Relaxed structures: amorphous Ta54Nb36Si10 oxide

A learned potential made each cell by melting and quenching, and DFT then relaxed it at 0 K.

A cell of the glass, with its volume free (Nb10O71Si3Ta16), relaxed in r2SCAN+rVV10:
100
Lattice="11.3078 0 0 0 11.3078 0 0 0 11.3078" pbc="T T T"
O 7.698 0.65 0.09
O 0.877 7.502 0.07
O 7.206 8.868 0.181
O 1.245 0.586 0.298
Ta 5.328 8.312 0.314
O 9.721 4.349 0.429
O 3.034 3.173 0.589
O 7.079 3.738 0.608
O 5.117 10.19 0.807
O 8.384 6.67 1.152
Nb 11.3 10.695 1.162
O 5.534 1.485 1.414
O 2.336 5.699 1.419
Nb 8.271 4.892 1.591
O 3.751 7.891 1.61
O 9.854 9.323 1.572
Nb 1.722 7.57 1.745
Nb 8.196 8.567 1.773
O 1.266 9.534 1.864
Ta 2.6 4.057 2.196
O 6.027 7.865 2.16
Ta 5.757 11.114 2.285
O 10.732 0.703 2.367
O 1.076 2.91 2.454
O 7.384 10.317 2.5
O 4.381 3.862 2.822
O 6.811 5.079 2.846
O 0.473 6.894 2.887
O 9.496 4.752 3.117
O 7.839 2.513 3.395
O 4.437 10.111 3.417
Ta 4.584 7.936 3.501
O 8.26 7.934 3.623
Ta 0.408 1.661 3.71
Si 5.481 4.693 3.671
O 2.682 7.68 3.826
O 2.041 4.892 3.967
O 4.808 6.126 4.038
O 5.568 0.909 4.102
O 2.419 1.362 4.068
O 0.324 0.001 4.724
O 10.681 2.791 4.716
Ta 1.302 6.414 4.721
Nb 3.725 0.28 4.778
Nb 6.979 2.162 4.853
O 5.86 3.735 4.926
Nb 9.562 4.516 4.923
O 5.871 8.349 4.909
O 0.347 8.226 5.143
O 11.025 5.494 5.439
O 8.298 5.907 5.413
Nb 7.606 7.701 5.357
O 2.682 10.128 5.381
O 8.155 0.631 5.471
Ta 0.826 9.838 5.799
O 8.361 3.315 6.012
O 8.586 9.094 6.083
O 4.121 0.974 6.414
O 2.204 6.347 6.376
O 10.585 10.453 6.935
Nb 8.553 10.854 6.894
O 6.376 2.071 7.285
O 6.904 7.381 7.31
O 6.696 10.639 7.418
O 4.764 5.217 7.454
O 1.386 9.424 7.625
Ta 7.93 3.18 7.948
Ta 5.342 0.486 7.972
O 8.819 1.238 8.002
O 2.489 3.816 8.049
Ta 2.992 5.609 7.998
O 4.18 7.493 8.12
O 4.058 10.314 8.141
Nb 5.96 6.358 8.445
O 9.716 3.721 8.455
O 7.147 4.824 8.466
Ta 3.057 8.889 8.789
Ta 11.08 10.089 8.839
O 9.067 10.335 8.849
O 0.482 0.601 8.928
O 1.831 7.145 8.937
O 10.84 8.266 9.3
O 2.945 1.348 9.606
O 5.732 0.718 9.73
O 7.709 2.444 9.735
O 11.083 5.675 9.743
O 3.362 5.258 9.898
Si 0.48 7.087 9.86
O 1.699 10.065 9.932
Si 1.689 0.445 10.04
Ta 8.918 0.728 10.006
Ta 3.039 3.353 9.993
O 4.976 3.108 10.109
Ta 10.613 3.836 10.149
O 1.08 3.371 10.285
O 5.844 6.98 10.26
O 3.844 8.699 10.452
O 10.137 1.979 10.576
O 10.378 10.674 10.743
Ta 6.29 2.201 11.114

A cell of the glass, with its volume free (Nb11O71Si3Ta15), relaxed in r2SCAN+rVV10:
100
Lattice="11.3358 0 0 0 11.3358 0 0 0 11.3358" pbc="T T T"
O 10.719 11.25 0.125
O 2.576 4.408 0.164
Ta 3.721 5.868 0.274
O 7.89 4.417 0.402
O 6.334 2.088 0.473
Ta 6.481 0.127 0.584
O 6.341 9.486 0.583
O 0.286 8.913 0.732
O 3.28 9.325 0.73
O 1.339 2.325 0.864
Ta 6.277 3.882 0.947
O 9.805 5.957 1.191
Ta 9.783 9.889 1.155
O 8.313 11 1.372
O 7.196 7.023 1.51
Nb 1.833 8.435 1.57
O 4.895 5.171 1.803
Nb 0.298 3.5 1.893
O 3.134 6.86 1.925
O 0.722 5.246 2.106
O 9.802 2.882 2.184
O 9.365 8.312 2.218
O 6.207 0.468 2.584
O 6.823 3.424 2.796
Nb 10.554 6.599 2.795
O 10.635 10.636 2.85
O 2.117 9.768 2.942
O 0.693 7.625 3.059
Nb 8.386 2.562 3.33
Nb 7.449 7.593 3.261
O 6.62 9.212 3.362
Nb 4.273 6.344 3.522
O 1.018 2.79 3.588
O 8.538 0.737 3.821
O 6.186 6.415 3.958
O 10.511 5.173 4.059
O 3.83 8.106 4.209
Ta 6.67 10.999 4.195
O 9.019 7.137 4.281
O 3.481 5.21 4.521
Ta 3.119 9.892 4.516
Nb 10.052 10.821 4.558
O 2.258 0.434 4.667
O 4.861 10.667 4.708
O 8.884 3.4 4.816
O 8.354 9.999 5.059
Ta 1.232 1.886 5.19
O 10.952 0.864 5.482
O 10.684 9.254 5.45
O 6.739 0.96 5.653
Nb 10.102 4.656 5.854
O 2.115 9.454 6.019
O 7.275 7.961 6.11
Ta 9.292 8.135 6.149
O 0.076 3.481 6.173
O 2.5 2.463 6.47
O 10.243 6.539 6.496
O 8.665 4.424 7.07
O 4.489 9.068 7.087
Si 6.836 0.934 7.273
Ta 6.096 8.323 7.53
O 4.258 3.87 7.684
O 7.193 10.712 7.67
O 2.903 0.121 7.781
O 7.966 1.967 7.845
O 5.396 1.362 7.886
Nb 3.573 1.86 7.912
O 5.598 6.573 7.869
O 9.103 8.777 7.879
Ta 2.571 9.469 7.901
O 1.886 7.611 8.093
Si 8.157 3.523 8.313
O 0.92 9.953 8.712
O 6.731 4.108 8.775
Nb 5.054 4.976 8.812
O 9.94 11.165 8.91
O 1.293 4.573 9.064
Ta 8.428 10.176 9.184
O 6.757 8.734 9.273
O 0.474 1.827 9.397
O 9.224 3.862 9.486
O 3.452 5.902 9.547
Ta 1.444 6.43 9.459
O 3.642 9.522 9.518
O 3.046 2.385 9.601
Ta 0.354 0.035 9.883
O 10.903 6.42 9.859
O 7.425 0.081 10.259
O 8.151 6.571 10.281
Ta 1.406 3.201 10.421
Nb 9.508 5.347 10.701
O 2.071 11.244 10.733
O 5.117 4.48 10.772
O 8.845 9.158 10.833
Si 3.454 10.4 10.876
O 5.225 7.078 10.989
Ta 6.881 7.88 11.124
O 4.688 0.044 11.219
O 2.013 7.07 11.168
O 11.112 4.009 11.271

A cell of the glass, with its volume free (Nb10O71Si3Ta16), relaxed in r2SCAN+rVV10:
100
Lattice="11.3119 0 0 0 11.3119 0 0 0 11.3119" pbc="T T T"
Nb 0.618 6.975 0.15
Ta 0.981 10.477 0.128
Si 4.089 0.127 0.301
O 10.231 5.773 0.291
O 8.105 11.195 0.811
O 1.56 3.448 0.939
O 0.877 8.768 0.893
O 6.082 3.611 1.099
O 1.503 0.643 1.269
Nb 8.622 6.076 1.383
O 8.69 8.006 1.501
O 1.282 5.991 1.73
O 4.013 11.202 1.932
O 8.875 4.115 1.964
O 6.399 9.769 2.048
Ta 8.433 9.791 2.106
O 3.887 4.737 2.212
O 10.287 10.307 2.377
O 6.995 5.873 2.541
Ta 2.098 4.451 2.552
Ta 5.788 4.5 2.836
Nb 2.168 0.632 3.156
O 2.53 2.579 3.242
O 9.74 5.996 3.297
O 1.472 10.144 3.278
Ta 5.288 10.529 3.294
O 0.18 3.659 3.528
O 11.163 8.093 3.471
Ta 9.655 3.94 3.631
Si 11.253 9.712 3.567
O 6.426 0.539 3.894
O 4.859 8.762 3.899
O 8.187 9.742 3.93
O 6.539 3.282 3.969
O 8.968 2.267 4.138
O 0.847 1.135 4.302
O 5.055 5.655 4.325
O 3.684 0.196 4.363
Si 10.302 7.08 4.384
O 2.16 4.756 4.514
Nb 4.562 7.281 4.969
O 10.665 10.124 5.012
Ta 7.447 1.685 5.19
Ta 1.372 2.883 5.2
O 2.75 7.264 5.24
O 9.158 7.766 5.261
O 9.377 4.683 5.437
O 0.044 6.419 5.442
O 8.293 0.192 5.901
O 2.887 2.156 5.946
Nb 8.98 9.625 5.858
O 5.68 1.8 6.141
Ta 1.655 5.953 6.202
O 5.007 10.331 6.186
Ta 4.217 0.772 6.297
O 0.043 2.107 6.377
O 5.3 7.455 6.634
O 7.873 2.817 6.687
O 7.339 9.142 6.724
O 1.293 4.192 6.754
Ta 8.689 4.435 7.136
O 7.079 5.45 7.221
O 1.389 0.048 7.429
O 9.974 9.253 7.515
O 3.81 5.568 7.551
Ta 5.748 9.287 7.724
O 1.602 6.741 7.898
O 3.85 0.687 8.157
Nb 0.112 1.53 8.183
O 9.972 3.283 8.172
O 3.731 9.28 8.206
Nb 5.563 6.041 8.296
O 10.153 0.384 8.566
O 9.485 5.608 8.573
Ta 2.548 10.635 8.721
O 6.3 10.717 8.766
O 6.134 7.734 8.888
O 6.201 4.381 9.326
Nb 2.675 5.806 9.271
Nb 10.186 9.522 9.357
O 0.997 9.719 9.538
O 2.866 3.868 9.66
O 1.534 0.904 9.784
O 0.33 2.886 9.77
Ta 10.375 4.458 9.766
O 8.418 9.85 9.848
O 4.396 6.103 9.905
O 0.769 5.414 10.065
O 7.164 1.842 10.21
O 10.594 7.937 10.231
Ta 7.227 11.306 10.422
O 2.234 7.223 10.561
Nb 2.115 2.579 10.726
O 8.983 3.598 10.684
Ta 7.069 3.72 10.802
O 3.038 10.47 10.819
O 10.565 10.777 10.977
O 5.564 11.008 11.21
O 3.737 1.668 11.264
O 7.534 5.626 11.296

A cell of the glass, with its volume free (Nb11O71Si3Ta15), relaxed in r2SCAN+rVV10:
100
Lattice="11.3938 0 0 0 11.3938 0 0 0 11.3938" pbc="T T T"
O 6.86 1.273 0.136
Ta 4.343 5.012 0.328
O 4.744 9.404 0.347
O 5.455 3.494 0.416
Ta 8.023 6.202 0.456
O 2.688 4.314 0.665
Ta 10.627 2.252 0.83
O 8.005 4.281 0.804
O 2.26 10.519 0.87
O 11.063 4.062 1.021
O 6.876 7.75 0.973
Nb 7.028 2.721 1.215
Nb 5.108 7.881 1.416
Ta 1.458 8.042 1.377
O 6.766 10.458 1.498
O 1.13 6.233 1.675
O 8.989 2.145 1.913
O 4.943 5.993 1.896
Ta 1.493 0.397 1.984
O 1.034 2.331 2.004
O 10.82 0.536 2.075
Nb 1.291 4.314 2.106
O 3.266 1.123 2.187
O 8.924 6.526 2.195
O 3.089 8.164 2.334
O 0.191 8.936 2.42
O 6.043 2.672 2.853
O 3.145 3.672 3.101
O 5.282 8.786 3.204
Nb 4.222 2.222 3.323
Ta 6.781 10.245 3.356
Nb 9.6 1.04 3.584
O 7.991 8.839 3.61
O 1.418 10.863 3.609
O 5.239 0.141 3.696
O 7.882 0.444 3.653
O 0.509 4.334 3.741
Nb 8.78 7.002 3.947
Nb 3.547 8.453 4.322
Ta 0.126 9.475 4.391
O 10.314 10.925 4.523
O 9.939 2.529 4.58
O 10.3 7.979 4.564
O 1.713 8.063 4.641
O 9.444 5.378 4.715
O 7.046 6.56 4.724
O 3.892 1.807 5.14
O 3.621 10.03 5.202
O 4.299 7.112 5.304
Nb 10.814 4.198 5.424
O 6.588 10.385 5.481
Nb 5.046 0.025 5.655
O 0.471 5.797 5.778
O 5.061 4.543 5.98
O 0.764 2.933 6.161
Ta 5.94 6.48 6.234
O 0.356 9.248 6.306
O 5.978 1.57 6.422
Ta 0.833 7.404 6.654
Nb 4.752 2.94 6.814
O 6.443 8.164 6.926
O 9.934 4.066 7.16
O 7.112 5.544 7.437
O 4.901 10.622 7.415
O 3.039 2.549 7.528
O 2.444 7.251 7.527
Si 1.476 2.973 7.602
O 8.505 10.035 7.759
Ta 6.551 9.807 7.916
O 1.423 4.51 8.099
O 4.905 6.449 8.095
O 9.012 1.682 8.177
O 11.28 6.77 8.165
O 5.558 3.305 8.472
O 0.707 2.037 8.716
Ta 9.485 3.398 8.898
O 6.875 0.144 9.014
Nb 6.147 5.015 8.997
Si 0.528 5.509 9.029
Ta 8.906 11.363 9.026
Ta 3.381 6.882 9.274
O 3.669 8.77 9.306
O 10.806 11.217 9.276
O 7.891 4.125 9.396
O 2.041 11.211 9.498
Si 0.703 0.7 9.671
O 10.798 4.591 9.703
O 6.394 9.173 9.672
O 4.148 5.006 9.774
O 1.699 6.205 9.91
O 4.634 11.39 10.424
Ta 3.212 10.132 10.542
O 9.757 2.273 10.579
O 6.375 5.801 10.726
O 9.202 6.707 10.692
O 8.424 10.701 10.748
Ta 6.437 10.738 10.946
O 1.735 8.563 11.034
O 0.644 1.115 11.271
O 3.983 6.99 11.253

A cell of the glass, with its volume free (Nb10O71Si3Ta16), relaxed in r2SCAN+rVV10:
100
Lattice="11.162 0 0 0 11.162 0 0 0 11.162" pbc="T T T"
O 0.088 5.367 0.016
O 0.668 0.026 0.099
O 5.309 3.168 0.251
Ta 11.094 7.393 0.253
O 5.269 8.198 0.272
Ta 3.592 7.292 0.392
Ta 3.641 2.223 0.48
O 8.066 2.424 0.609
Ta 6.915 4.119 0.695
O 2.853 9.069 0.672
O 11.063 2.735 0.894
O 6.934 6.032 0.929
O 2.882 0.67 1.316
O 1.791 6.743 1.297
O 0.374 8.927 1.279
Nb 6.473 9.196 1.303
O 4.3 5.798 1.353
O 8.786 4.564 1.531
Nb 1.757 10.308 1.623
Ta 9.533 2.751 1.863
O 8.091 8.45 1.893
Nb 8.463 6.525 2.001
O 5.961 10.866 2.002
O 3.61 3.098 2.242
O 10.471 6.681 2.151
O 6.262 3.968 2.542
O 9.527 0.965 2.659
Ta 4.515 4.622 2.836
O 5.619 8.563 2.905
O 0.955 4.305 2.991
Ta 1.066 6.225 3.04
O 3.198 9.833 3.209
O 0.698 10.797 3.201
O 9.744 3.446 3.649
O 2.934 5.744 3.633
O 7.821 6.308 3.683
O 1.341 7.905 3.923
Ta 5.296 10.23 3.854
Nb 10.48 0.518 4.217
O 5.262 5.989 4.209
O 4.503 0.782 4.572
Ta 0.179 3.76 4.648
O 4.386 3.713 4.726
O 10.941 5.818 4.66
O 7.012 10.229 4.691
O 0.571 1.876 4.806
Ta 2.652 8.938 4.827
O 9.728 10.19 5.133
O 4.473 9.362 5.332
O 9.204 1.521 5.383
O 1.968 4.366 5.471
Nb 6.798 6.178 5.469
O 6.641 2.267 5.575
Ta 3.679 5.489 5.573
O 3.136 7.28 5.741
Ta 4.722 2.139 5.803
O 9.456 7.879 5.933
O 6.909 7.962 5.978
Nb 8.212 9.442 6.023
O 1.685 10.083 5.969
O 8.366 5.332 6.085
Si 7.928 1.628 6.327
O 5.443 5.432 6.55
Ta 10.097 6.226 6.457
O 10.985 4.13 6.628
O 3.145 2.674 6.854
O 7.708 0.096 7.004
O 0.694 6.83 7.103
Ta 1.665 3.776 7.445
O 5.226 1.407 7.534
O 3.04 5.332 7.483
O 8.23 2.574 7.622
Si 1.969 10.133 7.579
O 3.041 0.084 7.916
O 2.541 8.699 8.043
O 8.312 9.186 8.051
O 9.495 6.502 8.294
O 0.547 10.495 8.256
Nb 2.062 6.881 8.391
Si 4.412 0.538 8.625
O 1.058 2.551 8.733
O 5.396 10.372 8.826
O 1.232 4.996 8.958
Nb 7.234 10.663 9.074
O 6.859 6.975 9.252
Nb 8.434 7.606 9.401
O 9.217 0.53 9.544
Nb 8.248 2.601 9.478
O 6.867 1.207 9.7
O 9.95 3.251 9.77
O 3.473 6.683 9.847
O 7.322 4.137 9.925
O 1.001 7.463 9.853
Ta 10.761 10.691 9.857
O 4.043 1.214 10.031
O 10.185 8.99 10.211
Ta 0.542 3.775 10.369
O 7.453 9.53 10.552
O 2.328 3.334 11.007
O 9.181 6.973 11.125

A cell of the glass, with its volume free (Nb10O71Si3Ta16), relaxed in r2SCAN+rVV10:
100
Lattice="11.3161 0 0 0 11.3161 0 0 0 11.3161" pbc="T T T"
O 6.74 2.064 0.14
Ta 5.327 5.6 0.098
O 10.287 5.137 0.263
O 4.511 7.32 0.428
O 8.798 7.486 0.377
Nb 8.617 9.301 0.815
O 0.049 0.385 0.904
Nb 0.512 9.85 1.021
O 8.015 11.198 1.075
O 0.583 3.082 1.198
O 4.719 4.214 1.234
Ta 1.555 1.501 1.369
O 6.667 8.922 1.389
O 9.131 2.703 1.459
O 2.213 10.841 1.66
Ta 10.363 4.082 1.763
Ta 7.649 1.537 1.864
O 10.151 9.327 1.884
O 1.423 8.554 2.112
O 6.081 6.391 2.214
O 3.134 2.3 2.387
O 8.962 5.226 2.575
O 4.24 8.781 2.61
O 5.821 1.302 2.734
O 6.827 3.517 2.695
Ta 4.836 3.105 2.835
Nb 7.268 5.331 3.247
Ta 2.639 9.582 3.224
O 1.012 1.403 3.325
O 0.088 4.602 3.311
Ta 5.976 8.296 3.274
O 8.568 1.032 3.44
O 7.877 7.532 3.637
O 0.778 10.288 3.946
O 4.619 4.602 3.989
O 6.204 10.038 4.044
O 3.571 11.144 3.963
Nb 2.335 1.785 4.544
O 4.328 2.145 4.63
O 9.343 9.559 4.649
Ta 5.41 0.39 4.663
O 9.549 3.27 4.706
O 5.35 7.34 4.715
O 2.52 8.612 4.892
O 6.92 5.235 5.053
O 9.763 5.886 5.14
Ta 9.154 7.662 5.087
O 1.525 3.28 5.189
Nb 11.132 4.476 5.176
O 6.901 1.398 5.301
Ta 8.808 1.686 5.267
Nb 10.973 10.192 5.336
O 10.349 0.627 5.641
O 11.093 8.102 5.636
Nb 4.937 5.606 5.669
O 0.952 5.859 5.755
O 3.329 6.402 6.044
O 2.141 0.698 6.093
Ta 1.669 7.511 6.178
O 5.062 11.259 6.443
O 8.037 7.869 6.504
O 4.621 4.007 6.857
O 0.812 9.945 6.932
O 10.777 3.889 7.06
O 8.746 2.165 7.161
O 5.834 6.322 7.262
Si 1.871 11.087 7.403
O 6.043 9.384 7.923
O 9.096 10.354 7.912
O 1.834 7.569 8.034
Ta 6.811 7.672 8.013
O 3.146 10.274 7.976
Ta 4.894 10.937 8.34
Ta 9.84 3.054 8.432
O 1.318 0.734 8.56
O 4.366 1.411 8.628
Nb 4.463 3.384 8.568
O 2.546 3.19 8.765
O 6.355 3.014 8.995
O 8.284 7.053 8.983
O 6.649 0.376 9.28
O 8.945 4.415 9.266
Si 1.56 2.081 9.439
O 0.032 2.648 9.527
Ta 8.549 10.837 9.497
O 8.7 1.566 9.694
O 10.682 6.767 9.671
Nb 1.099 7.384 9.806
O 5.845 7.371 9.754
Si 7.043 1.884 9.896
O 4.585 4.814 9.862
O 4.622 10.072 10.224
O 7.404 9.431 10.333
Ta 8.982 6.029 10.423
O 2.013 6.245 10.71
O 1.054 9.095 10.718
O 9.809 10.073 10.741
O 2.197 1.66 10.875
Nb 5.578 8.738 11.016
O 7.176 5.415 11.14
